CdHg2In3Sb3O3 (Cm)

CdHg2In3Sb3O3 was modelled from CdInSbS (R3m; itself a constructed crystal) by replacing 66.7% of the Cd by Hg in an ordered pattern, then replacing S by O.

How was it computed?
Our DFT code relaxed the cell in r2SCAN, with our DFT code's soft PAW datasets, plane waves to 500 eV, Gaussian smearing of 0.02 eV. A copy was also relaxed with the hybrid HSE06 (our DFT code) and PBEsol (our DFT code).

Computing times, on virtual CPUs of a shared Intel Xeon server
Method | k-points | One run
r2SCAN (our DFT code) | 4×4×4 | 2.8 min on 2 CPUs
PBEsol (our DFT code) | 4×4×4 | 2.4 min on 1 CPU
r2SCAN+rVV10 (our DFT code) | 4×4×4 | 1.9 min on 2 CPUs
TASK (VASP) | 4×4×4 | not given
B3PW91 (VASP) | 2×2×2 | not given
HSE06 (our DFT code) | 2×2×2 | 2.3 min on 1 CPU
One run is the wall time to compute the 12-atom cell from scratch, at fixed geometry with those k-points, plus any analysis of its bands, orbitals and charges, which differs between methods. Semilocal runs correct the energies, forces and stresses of HSE06 (our DFT code) for a coarse k-mesh, and a single run's time leaves them out.

An atom moved by 1.3 Å as the cell relaxed, so its bonds may not be those that it was built with. Spin-orbit coupling is left out of the properties listed below, though the crystal holds Hg and Sb. The HSE06 k-mesh is coarse, which can put its gap about 0.1 eV off.

Where are the atoms?
The crystal is monoclinic (Cm). Its primitive cell in fractional coordinates:
a, b, c = 7.315, 7.952, 8.026 Å; α, β, γ = 119.7°, 77.41°, 116.11°
O 0.8858 0.3861 0.3333
O 0.8211 0.6689 0.0897
O 0.8211 0.9126 0.577
Hg 0.0645 0.8985 0.0376
Hg 0.0645 0.1942 0.6291
Cd 0.9182 0.6621 0.3333
In 0.5936 0.2055 0.3333
In 0.5155 0.5528 0.0243
In 0.5155 0.8618 0.6424
Sb 0.3539 0.8192 0.3333
Sb 0.4327 0.1578 0.0041
Sb 0.4327 0.487 0.6625

What does the calculation predict?
Property | r2SCAN | HSE06 | PBEsol
Band gap (eV) | 0.41 | 0.74 | 0.17
Formation energy (eV/atom) | −0.431 | −0.386 | −0.312
Volume per atom (Å³) | 30.35 | 30.67 | 29.98
Bulk modulus (GPa) | n/a | n/a | 24

In r2SCAN the gap is indirect; the valence edge is mainly Sb p. The hybrid B3PW91 in the program VASP disagrees on the band gap, giving 1.12 eV.

What is known of its stability?
At 0 K, r2SCAN finds no imaginary vibration at the zone centre.